Relaxed structures: Pm-3m BaNbO3(100) on Fm-3m VN(100)

1 cell of BaNbO3(100) on 2 of VN(100), with [001] along [001]; the film is strained by +0.3% and +0.3% in the plane and +0.0% along its normal. The learned potential PET-MAD placed the film on the substrate, for up to three pairs of terminations. DFT then relaxed up to 6 Å on each side of the interface, with the rest of the substrate held and the rest of the film rigid, and the same atoms of each slab alone.

The interface (3 Ba, 12 N, 3 Nb, 9 O and 12 V atoms), relaxed in r2SCAN+rVV10:
39
Lattice="2.8987 2.8987 0 -2.8987 2.8987 0 0 0 35.84" pbc="T T F"
N -2.894 2.902 6.663
N 0.005 2.902 6.663
V -1.449 1.45 6.912
V 1.45 1.45 6.912
V 0.002 2.895 8.713
V 0.002 5.794 8.713
N -1.445 1.447 8.824
N -1.445 4.346 8.824
N 0 0 10.859
V -1.449 1.449 10.859
V 1.449 1.449 10.859
N 0 2.899 10.859
V -2.739 2.916 12.847
V -0.157 2.914 12.845
N 1.451 1.564 12.854
N 1.45 4.27 12.89
V -1.45 4.214 14.821
N 0.021 2.856 14.916
N -0.02 5.754 14.919
V -1.45 1.46 15.017
N 1.448 1.509 16.814
V -0.125 2.888 16.949
V -2.773 2.882 16.959
N 1.448 4.251 17.002
Nb -1.456 4.154 18.904
O 0.01 2.736 19.038
O -0.019 5.631 19.04
O -1.457 4.161 21.043
Ba 1.443 4.17 20.956
Nb -1.456 4.165 23.023
O -0.007 2.716 23.06
O -0.008 5.615 23.061
Ba 1.441 4.162 25.043
O -1.456 4.163 25.079
O -0.007 2.716 27.126
Nb -1.457 4.165 27.127
O -0.007 5.612 27.126
Ba 1.448 4.168 29.044
O -1.461 4.159 29.135

The strained slab of Pm-3m BaNbO3(100) alone (3 Ba, 3 Nb and 9 O atoms), relaxed in r2SCAN+rVV10:
15
Lattice="2.8987 2.8987 0 -2.8987 2.8987 0 0 0 24" pbc="T T F"
O -0.024 2.695 6.927
O -0.024 5.593 6.927
Nb -1.475 4.144 7.004
O -1.474 4.143 8.926
Ba 1.425 4.144 8.89
O -0.024 2.694 10.975
Nb -1.474 4.143 10.968
O -0.024 5.592 10.976
O -1.472 4.143 13.026
Ba 1.425 4.142 12.991
O -0.023 2.696 15.073
Nb -1.473 4.145 15.074
O -0.023 5.592 15.074
Ba 1.432 4.147 16.991
O -1.477 4.139 17.083
